Relaxed structures: amorphous C60H40 at 1.812 g/cm³

A learned potential made each cell by melting and quenching, and DFT then relaxed it at 0 K.

A cell of the glass, at a fixed density (84 C and 56 H atoms), relaxed in r2SCAN+rVV10:
140
Lattice="9.9204 0 0 0 9.9204 0 0 0 9.9204" pbc="T T T"
C 6.347 2.705 0.083
C 0.965 5.626 0.133
H 0.66 1.963 0.229
C 7.44 4.933 0.322
C 8.066 7.361 0.274
H 7.051 7.744 0.375
H 4.371 1.357 0.538
C 2.709 7.736 0.489
C 9.111 8.218 0.572
C 9.239 9.617 0.602
H 5.666 0.226 0.774
C 3.479 8.982 0.777
H 4.142 5.702 0.906
H 0.086 7.705 0.907
H 2.695 9.75 0.885
H 5.739 2.913 0.957
C 0.975 1.469 1.143
H 6.889 5.077 1.24
C 2.858 3.184 1.312
H 9.708 3.887 1.256
C 0.297 0.293 1.441
C 1.444 5.865 1.409
C 2.325 6.934 1.537
H 7.192 1.097 1.747
C 4.405 5.237 1.837
C 2.044 2.065 1.899
C 3.756 3.993 2.177
C 4.186 9.067 2.173
C 0.029 4.119 2.281
H 4.172 0.202 2.445
C 0.901 5.137 2.534
H 2.794 7.081 2.486
H 0.935 8.48 2.529
C 5.55 8.554 2.495
H 5.689 1.497 2.62
C 5.374 5.896 2.63
C 6.031 7.269 2.589
C 6.671 1.028 2.702
C 0.556 9.486 2.745
H 9.276 2.209 2.857
H 3.488 8.608 2.875
C 7.443 7.406 3.047
C 2.298 1.597 3.181
C 9.275 3.228 3.248
C 7.871 8.743 3.176
C 6.564 9.522 3.195
H 8.212 3.51 3.299
H 7.238 1.613 3.422
C 4.044 3.424 3.444
C 9.107 9.398 3.53
C 1.551 0.334 3.684
C 5.901 5.071 3.663
C 8.002 6.37 3.801
C 1.106 5.557 3.931
C 3.232 2.304 4.031
H 2.181 7.446 3.95
H 2.343 9.57 4.01
C 5.19 3.933 4.084
C 7.195 5.35 4.205
H 8.98 6.512 4.236
C 1.623 6.73 4.524
C 9.225 0.328 4.649
H 0.923 2.705 4.57
C 0.024 3.308 4.602
H 5.117 0.093 4.725
C 6.112 9.549 4.692
C 0.506 4.695 4.832
C 0.709 0.623 4.88
H 7.584 4.677 4.943
H 3.812 8.281 4.937
H 5.977 8.508 4.997
H 6.122 2.319 5.128
C 5.602 3.257 5.328
C 3.394 2.07 5.421
H 2.982 4.582 5.516
C 8.285 0.726 5.628
H 8.059 3.226 5.555
C 6.952 0.34 5.742
C 9.091 3.011 5.868
H 6.253 3.88 5.941
H 3.95 6.858 5.946
C 1.45 7.067 5.898
C 3.721 7.923 5.961
C 1.239 0.937 6.085
C 4.352 3.004 6.113
C 0.198 5.12 6.087
H 1.929 9.07 6.073
C 2.645 1.227 6.312
C 3.589 4.31 6.381
H 7.837 5.888 6.426
H 4.319 5.103 6.516
C 2.293 8.147 6.514
H 8.439 8.161 6.52
C 8.88 1.703 6.64
C 0.556 6.332 6.63
H 4.462 8.437 6.563
H 6.695 8.08 6.696
C 9.439 4.12 6.782
H 5.571 6.26 6.93
C 6.324 0.506 6.987
H 5.353 0.053 7.109
H 4.684 2.619 7.067
C 0.262 1.116 7.219
C 7.633 7.828 7.177
C 7.618 6.339 7.391
C 3.279 0.817 7.521
H 2.066 3.338 7.519
C 2.735 4.199 7.612
H 0.052 0.165 7.739
H 2.087 5.061 7.684
C 7.939 2.105 7.791
C 6.203 5.936 7.753
H 4.083 1.446 7.86
H 6.075 4.863 7.886
C 6.8 1.312 8.046
H 0.672 1.795 7.972
C 8.919 4.344 7.987
C 0.097 6.629 8.014
C 2.432 8.428 8.018
H 9.737 7.685 8.062
H 7.676 8.403 8.107
C 3.178 9.595 8.312
C 8.755 5.804 8.356
C 8.099 3.303 8.501
H 4.519 3.662 8.706
H 5.837 6.436 8.657
C 3.536 4.113 8.9
C 1.186 6.513 9.028
C 2.169 7.528 9.107
H 4.902 8.622 9.111
C 6.054 1.579 9.241
H 3.743 5.122 9.251
H 2.271 2.471 9.384
C 4.225 9.433 9.442
C 7.309 3.645 9.624
C 8.17 5.99 9.737
H 8.677 0.321 9.825
C 5.049 0.693 9.918
C 2.837 3.253 9.881
H 0.275 4.825 9.872

A cell of the glass, at a fixed density (84 C and 56 H atoms), relaxed in r2SCAN+rVV10:
140
Lattice="9.9204 0 0 0 9.9204 0 0 0 9.9204" pbc="T T T"
H 5.285 4.624 0.027
H 8.479 3.337 0.143
H 6.698 7.482 0.13
C 9.079 7.731 0.111
H 1.951 8.18 0.126
C 4.143 0.41 0.177
C 0.184 5.496 0.158
C 5.485 0.73 0.405
H 3.351 1.123 0.365
C 5.954 8.231 0.354
C 7.801 0.066 0.452
H 6.573 5.705 0.507
C 8.792 2.425 0.649
H 4.013 3.092 0.642
C 1.271 4.664 0.627
H 2.245 5.146 0.642
C 8.85 9.035 0.716
C 7.73 1.433 0.759
C 1.242 3.35 0.815
C 9.782 6.7 0.823
C 6.308 1.815 0.93
H 2.203 2.889 0.976
C 0.175 2.399 1.06
H 3.174 7.304 1.155
H 4.547 6.197 1.323
H 5.756 8.189 1.434
C 5.852 2.916 1.675
C 4.38 3.086 1.67
C 3.706 6.656 1.84
C 9.695 9.295 1.793
C 0.587 1.566 2.149
H 3.911 2.221 2.147
H 3.031 5.849 2.135
C 0.483 7.015 2.092
H 4.051 3.992 2.177
C 0.679 8.363 2.267
H 7.725 3.594 2.44
C 6.651 3.773 2.467
H 3.361 9.324 2.549
H 6.313 0.558 2.645
H 8.566 0.969 2.609
C 9.575 0.562 2.68
H 2.303 2.615 2.92
H 7.473 9.165 2.917
C 1.578 1.825 3.019
H 1.347 8.698 3.034
C 4.093 7.354 3.094
C 6.276 4.865 3.25
H 0.254 5.186 3.277
C 0.718 6.17 3.274
C 3.727 8.707 3.368
C 6.726 9.796 3.397
H 5.877 9.179 3.676
H 4.014 1.325 3.875
C 5 5.197 3.857
H 2.509 4.627 4.014
H 9.404 2.69 4.116
C 4.531 6.527 4.112
C 0.029 0.346 4.154
H 6.873 7.48 4.163
H 1.74 7.683 4.248
H 4.701 3.172 4.344
C 7.244 5.373 4.266
H 0.441 9.278 4.333
C 1.181 1.409 4.387
C 1.277 6.717 4.384
C 7.245 0.596 4.561
C 3.961 9.272 4.587
H 7.67 3.335 4.731
C 4.453 4.155 4.744
C 7.311 6.681 4.742
C 3.854 0.844 4.85
C 0.308 2.636 4.831
H 0.837 3.579 4.757
C 2.965 4.339 4.966
C 8.678 0.409 5.051
C 7.792 4.359 5.054
C 2.408 1.176 5.3
H 2.557 3.388 5.251
H 8.648 9.279 5.381
C 4.338 7.001 5.483
C 6.431 1.161 5.583
H 4.99 4.205 5.714
C 4.59 8.46 5.681
H 5.652 8.712 5.658
C 4.99 1.307 5.815
C 1.396 6.298 5.807
C 7.78 6.946 6.032
C 2.622 5.333 6.066
H 0.516 5.726 6.084
H 1.991 8.383 6.111
H 7.125 8.995 6.161
C 8.749 1.232 6.331
C 9.723 2.432 6.254
C 8.407 4.623 6.276
C 3.697 6.286 6.43
C 2.233 1.63 6.554
C 7.33 1.582 6.618
C 7.67 8.212 6.649
C 1.472 7.615 6.697
H 4.246 8.801 6.664
C 8.359 5.924 6.813
H 0.456 7.982 6.846
C 9.255 3.698 6.913
C 4.644 1.938 7.032
C 1.026 2.205 7.014
H 2.358 4.773 6.955
H 9.131 0.614 7.148
C 3.278 2.164 7.393
H 5.572 5.377 7.541
C 6.93 2.235 7.747
H 1.695 0.224 7.804
C 3.541 6.845 7.756
C 5.583 2.446 7.931
C 8.149 8.457 7.889
C 1.264 3.106 8.006
C 0.112 4.032 8.016
C 8.874 6.175 8.11
H 6.611 6.648 8.119
C 2.215 7.436 8.051
C 2.705 3.066 8.265
H 8.108 9.457 8.275
C 5.773 6.029 8.395
H 7.661 2.559 8.469
H 1.65 6.669 8.592
C 4.592 6.921 8.61
C 8.704 7.449 8.698
H 0.39 9.449 8.731
H 5.223 2.955 8.808
C 9.66 5.199 8.779
H 6.415 9.637 8.792
C 1.425 9.774 8.781
H 3.239 3.768 8.89
C 2.341 8.639 9.129
H 6.9 4.43 9.27
H 1.481 0.678 9.491
C 4.699 8.036 9.497
C 3.765 9.055 9.519
C 6.154 5.163 9.579
C 6.445 9.589 9.895

A cell of the glass, at a fixed density (84 C and 56 H atoms), relaxed in r2SCAN+rVV10:
140
Lattice="9.9204 0 0 0 9.9204 0 0 0 9.9204" pbc="T T T"
C 1.146 0.028 0.182
H 7.396 0.879 0.23
C 0.111 2.259 0.391
H 2.866 3.851 0.376
C 8.39 5.661 0.416
H 5.735 0.503 0.592
H 8.144 8.597 0.821
C 6.763 0.327 0.942
C 4.368 2.135 0.891
C 9.354 3.445 0.888
C 0.274 7.73 0.912
C 7.062 8.746 0.882
C 0.207 0.919 1.076
C 3.236 1.261 1.074
C 1.153 8.751 1.104
H 3.599 0.217 1.31
H 9.17 0.469 1.318
H 5.738 3.473 1.716
C 8.35 6.052 1.856
C 9.715 6.828 1.952
C 6.514 7.919 2.021
C 5.047 2.686 2.06
C 8.93 3.578 2.2
C 6.84 0.825 2.345
C 2.383 1.661 2.274
H 1.857 4.346 2.303
C 7.061 6.715 2.337
C 1.135 0.833 2.407
C 1.594 9.285 2.375
C 2.581 5.124 2.499
C 5.221 8.216 2.542
H 4.855 9.235 2.542
C 8.328 4.738 2.625
C 2.089 6.389 2.738
C 3.892 4.784 2.826
C 5.89 1.744 2.896
H 8.934 2.707 2.854
C 0.642 6.395 2.889
C 4.347 7.173 2.863
H 8.241 9.288 2.887
C 4.82 5.818 2.956
C 2.952 7.422 2.996
C 4.085 3.317 3.13
C 7.573 0.145 3.234
C 2.732 2.597 3.181
C 6.277 5.793 3.218
C 2.427 8.739 3.282
C 7.229 4.63 3.545
H 0.279 5.695 3.628
C 0.444 1.012 3.687
H 6.864 3.632 3.685
H 9.649 0.255 3.95
C 5.848 2.042 4.215
H 3.109 0.569 4.334
C 1.832 2.898 4.312
C 4.776 3.032 4.509
H 8.614 8.49 4.487
C 2.94 9.43 4.499
C 0.797 1.933 4.618
C 6.865 5.605 4.608
C 7.268 0.16 4.698
H 6.257 9.635 4.7
H 7.849 2.213 4.845
H 2.666 4.802 4.835
H 3.882 8.979 4.805
H 5.143 3.941 4.985
C 6.976 1.604 5.143
C 1.929 4.051 5.08
H 4.042 2.638 5.217
H 9.264 5.151 5.18
H 6.278 7.975 5.205
H 6.196 5.144 5.324
C 7.769 6.535 5.256
H 2.225 9.328 5.325
C 8.162 8.986 5.356
H 4.715 5.899 5.47
C 9.007 6.143 5.534
H 3.639 7.237 5.758
C 7.184 7.785 5.79
C 0.239 1.935 5.959
H 3.977 0.893 6.073
C 1.064 4.333 6.156
C 4.279 6.504 6.252
C 9.338 9.312 6.256
C 0.083 6.746 6.378
H 5.249 9.703 6.482
C 9.739 0.73 6.645
C 6.797 1.916 6.64
C 0.311 3.216 6.635
C 1.093 5.783 6.72
H 7.12 2.952 6.792
C 4.605 0.562 6.9
C 0.113 8.141 6.855
H 3.49 4.591 7.073
H 7.552 1.326 7.164
C 6.714 7.437 7.236
H 4.858 2.643 7.304
C 3.538 5.65 7.337
C 5.206 7.082 7.35
C 5.456 1.728 7.363
H 3.346 8.905 7.428
C 2.17 6.232 7.504
H 7.283 6.55 7.54
H 6.039 4.474 7.619
H 4.734 8.002 7.647
H 2.323 1.451 7.663
H 8.769 5.153 7.853
C 1.032 8.385 7.911
H 6.718 9.497 7.942
C 3.702 9.806 7.925
C 9.692 3.269 7.968
C 9.887 0.766 8.149
C 2.01 7.437 8.205
C 4.674 5.989 8.339
C 7.039 8.506 8.269
C 2.474 0.623 8.367
H 5.706 1.605 8.423
H 8.124 8.552 8.39
C 9.081 4.336 8.491
H 8.959 0.377 8.593
H 2.9 3.524 8.563
C 5.606 4.825 8.562
C 1.087 9.748 8.553
C 0.216 2.126 8.784
H 4.282 9.486 8.794
H 5.065 3.998 9.019
H 2.734 7.668 8.98
H 6.432 5.074 9.228
H 1.605 4.505 9.251
H 4.33 6.368 9.309
C 2.239 3.637 9.426
C 1.462 2.38 9.594
H 8.185 6.416 9.591
C 6.412 8.126 9.587
H 5.348 8.367 9.633
H 6.446 7.046 9.697
C 2.261 1.097 9.829
H 4.724 2.355 9.82
H 9.785 7.633 9.834
C 8.926 4.489 9.9

A cell of the glass, at a fixed density (84 C and 56 H atoms), relaxed in r2SCAN+rVV10:
140
Lattice="9.9204 0 0 0 9.9204 0 0 0 9.9204" pbc="T T T"
C 5.611 6.228 0.025
H 6.751 2.697 0.09
H 7.206 4.194 0.103
H 3.651 5.399 0.09
C 3.823 8.542 0.146
C 6.611 1.637 0.268
H 4.434 3.831 0.375
H 9.634 4.071 0.504
C 3.201 9.805 0.499
C 3.901 1.106 0.576
C 7.705 5.02 0.592
C 3.338 7.373 0.649
C 4.178 6.15 0.681
C 9.061 4.935 0.798
C 6.938 6.175 0.801
H 8.763 2.84 0.971
H 1.795 5.132 0.997
C 1.979 7.28 1.045
C 1.891 9.751 1.005
C 1.28 6.08 1.112
C 3.35 2.239 1.222
C 9.789 6.065 1.15
C 1.259 8.494 1.162
C 7.624 7.309 1.276
C 1.234 1.052 1.351
C 4.367 3.355 1.358
C 9.056 7.253 1.356
C 9.808 8.432 1.411
H 5.89 8.627 1.433
C 9.76 0.949 1.49
C 7.37 1.202 1.49
C 2.005 2.232 1.541
H 5.319 2.853 1.456
C 6.972 8.571 1.458
C 9.138 9.634 1.481
C 7.727 9.694 1.532
C 8.709 1.948 1.552
H 1.522 3.106 1.972
C 4.204 5.698 2.11
H 6.905 3.814 2.203
C 4.355 4.392 2.438
H 3.132 0.713 2.686
C 7.772 1.961 2.722
H 3.371 7.439 2.958
H 5.079 7.407 3.035
C 7.152 3.25 3.101
C 4.183 6.736 3.156
H 5.338 2.118 3.299
H 6.849 5.682 3.446
C 3.243 0.247 3.648
H 4.127 9.566 3.595
H 5.944 0.528 3.689
C 4.889 4.11 3.744
H 1.118 6.697 3.682
C 5.795 2.954 3.826
C 8.155 4.108 3.864
C 7.783 5.394 3.911
H 2.129 8.251 3.864
C 2.073 9.321 3.927
C 8.316 1.36 4.015
H 5.501 8.784 3.962
C 9.576 2.114 4.234
C 0.908 9.907 4.227
C 9.458 3.51 4.277
H 8.354 6.188 4.325
C 8.435 9.827 4.314
C 0.858 1.441 4.353
C 9.641 9.157 4.431
C 4.191 6.26 4.54
C 5.938 9.683 4.454
C 2.049 2.148 4.621
C 0.548 6.716 4.605
C 3.255 1.3 4.71
C 0.703 4.199 4.707
H 7.623 1.71 4.784
H 5.958 2.634 4.848
C 1.923 3.525 4.815
C 4.753 5.033 4.797
C 7.289 9.25 4.796
C 9.649 7.81 4.933
H 2.77 4.09 5.168
C 0.432 5.521 5.32
H 3.686 8.194 5.319
C 3.717 7.15 5.609
C 5.176 0.128 5.691
C 4.129 1.145 5.73
H 2.689 6.863 5.848
C 7.432 8.297 5.792
C 8.609 7.546 5.853
H 6.21 4.173 6.041
C 5.331 4.79 6.169
H 7.878 3.055 6.436
C 9.637 5.471 6.538
H 5.724 5.747 6.508
H 4.29 7.055 6.533
H 4.002 1.736 6.636
H 6.297 2.288 6.716
H 0.297 2.516 6.781
C 8.672 6.474 6.763
C 6.458 8.251 6.794
C 5.446 9.249 6.765
H 1.256 7.502 6.921
H 8.028 0.628 7.045
H 1.715 3.52 6.956
H 1.532 0.128 7.101
H 9.783 9.499 7.135
C 7.231 2.596 7.188
C 4.465 4.233 7.266
C 0.783 3.247 7.433
H 2.97 5.749 7.52
C 9.857 4.481 7.638
H 4.774 3.277 7.684
C 0.806 9.464 7.681
C 7.866 1.389 7.815
C 3.398 4.802 7.821
C 7.699 6.435 7.79
H 6.984 3.37 7.922
C 6.635 7.328 7.858
C 1.259 8.031 7.871
H 3.733 9.847 7.916
C 4.765 9.496 8.033
H 8.903 4.182 8.079
H 8.852 1.621 8.214
H 2.268 7.973 8.279
H 0.419 5.08 8.431
H 7.775 5.656 8.523
H 0.588 7.492 8.546
H 0.655 0.04 8.64
H 2.885 4.282 8.618
H 1.906 1.882 8.688
C 5.572 0.533 8.796
C 1.125 2.641 8.764
C 7.043 0.779 8.923
C 5.654 7.331 8.922
C 4.802 8.379 9.021
H 7.547 9.781 9.239
H 0.267 2.183 9.253
H 1.485 3.413 9.445
H 5.655 5.304 9.352
C 5.205 1.163 9.915

A cell of the glass, at a fixed density (84 C and 56 H atoms), relaxed in r2SCAN+rVV10:
140
Lattice="9.9204 0 0 0 9.9204 0 0 0 9.9204" pbc="T T T"
C 5.238 1.255 0.089
C 0.632 1.836 0.14
C 6.933 4.506 0.167
C 4.322 2.364 0.406
C 1.903 2.266 0.518
C 5.225 8.78 0.589
H 8.512 1.735 0.782
C 4.895 0.18 0.906
C 2.405 6.091 0.858
H 1.479 5.534 1.01
C 5.101 6.364 1.036
C 9.512 1.565 1.2
H 3.175 5.436 1.253
C 4.624 7.71 1.334
H 7.475 9.731 1.301
C 9.599 0.08 1.438
C 8.435 9.242 1.43
H 1.83 0.032 1.459
H 7.599 7.275 1.471
C 8.512 7.858 1.527
C 0.916 9.378 1.54
C 6.834 4.708 1.617
H 9.809 6.165 1.648
C 9.741 7.242 1.621
C 2.313 7.366 1.639
H 4.245 0.372 1.75
C 4.402 2.886 1.686
C 1.015 7.991 1.651
C 2.035 2.819 1.783
H 7.781 5.172 1.948
C 5.732 5.621 1.99
H 5.34 2.802 2.214
H 6.829 3.768 2.18
C 3.463 7.948 2.201
H 8.761 3.136 2.422
C 3.219 3.209 2.356
C 9.596 2.434 2.501
C 0.937 3.215 2.584
H 5.59 5.866 3.033
H 9.13 5.546 3.074
H 5.558 8 3.122
H 7.545 0.664 3.294
H 2.101 1.05 3.348
C 3.628 8.664 3.414
C 2.872 4.002 3.517
C 1.398 4.105 3.529
H 7.134 6.891 3.451
H 9.86 8.557 3.457
H 7.293 2.347 3.601
H 4.369 1.508 3.92
C 9.33 1.737 3.893
C 4.963 8.546 3.861
C 7.822 1.472 3.993
H 8.43 4.275 4.027
C 9.088 5.155 4.084
H 1.697 8.3 4.123
C 1.839 0.562 4.286
C 2.484 9.029 4.316
H 8.473 9.144 4.31
C 9.55 9.079 4.341
C 3.805 4.369 4.432
C 0.253 0.533 4.522
C 0.533 4.707 4.515
C 7.409 6.952 4.492
H 9.545 2.557 4.584
C 4.957 3.468 4.675
C 4.667 1.972 4.865
C 6.138 3.993 4.985
H 6.313 5.057 4.964
C 8.439 6.166 4.97
C 5.638 8.699 5.042
H 2.815 6.17 5.07
H 4.581 6.233 5.074
H 9.8 8.451 5.197
C 7.213 1.071 5.29
H 6.95 3.37 5.318
C 3.715 5.59 5.271
C 6.767 7.849 5.339
H 2.812 8.853 5.342
C 2.342 1.305 5.505
C 5.748 1.206 5.624
C 0.805 4.707 5.818
C 3.532 1.88 5.851
C 0.175 0.792 6.005
H 8.462 3.446 6.085
C 5.462 9.696 6.146
H 1.695 4.209 6.178
H 3.768 5.329 6.329
C 8.826 6.246 6.305
C 7.725 0.44 6.372
C 1.372 1.242 6.506
H 5.795 1.806 6.528
C 7.293 8.09 6.624
H 4.525 9.614 6.706
C 9.679 5.109 6.784
C 9.046 0.605 6.869
C 8.839 3.817 7.035
H 2.579 7.989 7.031
C 8.341 7.293 7.119
C 6.729 9.446 7.072
C 3.75 2.249 7.204
H 6.56 5.619 7.184
H 5.771 4.083 7.26
H 9.543 3.079 7.412
H 1.052 8.802 7.4
H 4.65 2.773 7.481
H 2.442 4.834 7.607
H 0.212 5.337 7.731
H 4.113 6.348 7.717
C 6.472 4.722 7.806
C 1.916 8.31 7.844
C 1.576 1.533 7.855
C 7.798 4.062 8.033
C 9.21 0.852 8.237
C 2.859 1.958 8.243
H 6.354 1.915 8.3
H 2.478 9.053 8.427
C 8.888 7.515 8.505
C 6.339 9.679 8.505
C 0.48 1.367 8.745
C 2.403 4.822 8.688
C 1.505 7.15 8.668
H 8.98 8.59 8.672
C 3.999 6.614 8.767
H 4.108 7.695 8.808
H 8.361 0.754 8.896
C 6.024 1.072 8.891
C 0.232 6.832 8.907
H 6.233 7.636 8.946
H 3.244 4.241 9.047
H 1.483 4.327 9.009
C 6.009 5.048 9.183
C 2.569 6.219 9.232
H 8.118 7.193 9.212
C 5.995 8.621 9.315
C 8.015 3.946 9.376
H 0.065 5.936 9.499
C 3.07 2.203 9.642
C 5.055 5.959 9.589
H 8.928 3.554 9.81

A cell of the glass, at a fixed density (84 C and 56 H atoms), relaxed in r2SCAN+rVV10:
140
Lattice="9.9204 0 0 0 9.9204 0 0 0 9.9204" pbc="T T T"
C 8.56 2.87 0.02
H 4.886 6.316 0.007
C 6.058 9.08 0.171
H 5.174 4.183 0.346
H 1.793 5.771 0.354
C 2.575 0.918 0.588
H 8.822 3.754 0.607
H 3.968 8.53 0.558
H 8.067 2.162 0.663
C 6.854 8.062 0.704
C 8.277 8.176 0.695
C 3.792 1.482 0.996
C 0.992 9.086 0.991
C 5.036 6.181 1.071
H 3.131 3.838 1.328
H 7.207 4.408 1.334
C 5.129 4.657 1.334
C 9.234 7.37 1.396
C 2.107 9.822 1.416
C 6.171 7.056 1.526
H 8.134 5.581 1.567
H 4.12 6.557 1.553
C 0.563 7.937 1.693
H 8.621 0.465 1.761
C 9.043 6.065 1.844
C 6.39 4.207 2.022
H 6.337 3.121 2.054
C 3.911 4.068 2.063
H 8.127 2.677 2.241
C 4.085 1.55 2.407
H 1.621 3.411 2.647
C 1.456 7.353 2.614
C 2.828 9.425 2.582
H 3.511 4.83 2.734
C 0.011 5.423 2.658
C 8.26 0.558 2.782
H 0.169 2.425 2.823
C 6.529 7.106 2.847
H 7.316 9.917 2.829
C 4.218 2.85 2.921
C 7.953 1.984 3.038
H 9.642 4.458 3.039
C 1.171 6.069 3.143
C 2.542 8.145 3.106
C 3.782 0.371 3.186
H 7.035 8.005 3.202
C 1.091 2.741 3.316
H 1.696 1.84 3.444
C 6.663 4.717 3.405
H 0.382 9.909 3.382
C 6.525 6.055 3.749
C 9.263 9.859 3.693
C 7.529 2.495 4.196
C 3.276 7.708 4.21
C 4.462 3.143 4.253
C 1.913 5.62 4.279
C 4.401 0.023 4.439
C 7.171 3.859 4.392
H 9.018 6.671 4.38
H 4.311 4.186 4.512
C 0.845 3.341 4.667
H 6.7 6.331 4.775
C 2.911 6.466 4.796
C 8.958 9.22 4.813
C 4.209 8.574 4.866
H 0.931 8.286 4.974
H 7.509 1.853 5.07
C 1.481 4.521 5.105
H 7.918 9.16 5.129
C 5.127 0.952 5.304
H 9.629 1.668 5.309
C 4.982 2.364 5.298
H 1.68 0.293 5.392
C 9.22 6.948 5.41
C 9.9 8.299 5.51
C 0.147 2.608 5.607
C 7.344 4.345 5.787
H 7.996 5.207 5.818
H 9.803 6.17 5.896
H 8.263 7.043 5.919
C 4.986 7.977 5.909
H 3.058 2.148 6.083
C 3.473 6.158 6.06
H 7.879 3.552 6.319
C 1.743 0.537 6.447
C 6.05 4.565 6.444
C 4.736 6.695 6.388
C 5.881 0.331 6.457
C 5.13 3.369 6.527
H 4.112 3.802 6.507
C 1.628 4.71 6.516
C 6.015 8.758 6.515
H 6.858 0.814 6.587
C 2.592 1.555 6.846
C 0.068 2.982 6.949
C 2.692 5.503 6.987
C 0.234 8.549 6.98
C 5.683 5.823 7.226
C 6.882 8.133 7.322
H 5.334 0.596 7.374
C 0.824 4.019 7.442
H 0.825 7.699 7.354
C 0.969 9.778 7.361
H 9.216 8.495 7.515
H 9.429 2.339 7.612
H 8.609 5.57 7.585
H 7.619 8.736 7.82
C 5.238 2.81 7.889
C 6.753 6.745 7.87
H 7.956 3.94 8.102
H 5.121 5.42 8.073
C 2.902 1.737 8.189
C 8.081 6.156 8.33
C 2.935 5.671 8.45
C 4.162 2.295 8.606
H 3.475 6.604 8.606
H 8.75 6.956 8.629
C 1.065 0.203 8.732
H 8.441 1.023 8.661
C 6.434 2.625 8.713
C 7.648 3.197 8.806
H 6.278 6.984 8.83
C 0.881 4.403 8.897
H 3.548 4.85 8.855
H 1.03 6.553 8.902
H 4.663 7.992 8.955
H 4.226 9.653 9.137
C 2.144 1.01 9.152
H 7.917 5.545 9.217
C 1.627 5.683 9.196
C 8.007 0.27 9.296
H 9.791 4.536 9.255
H 1.321 3.585 9.484
H 9.513 2.433 9.637
C 6.025 1.651 9.727
C 4.647 8.814 9.675
C 0.325 9.423 9.739
C 6.682 0.404 9.762
C 8.826 9.188 9.779
C 4.639 1.87 9.903
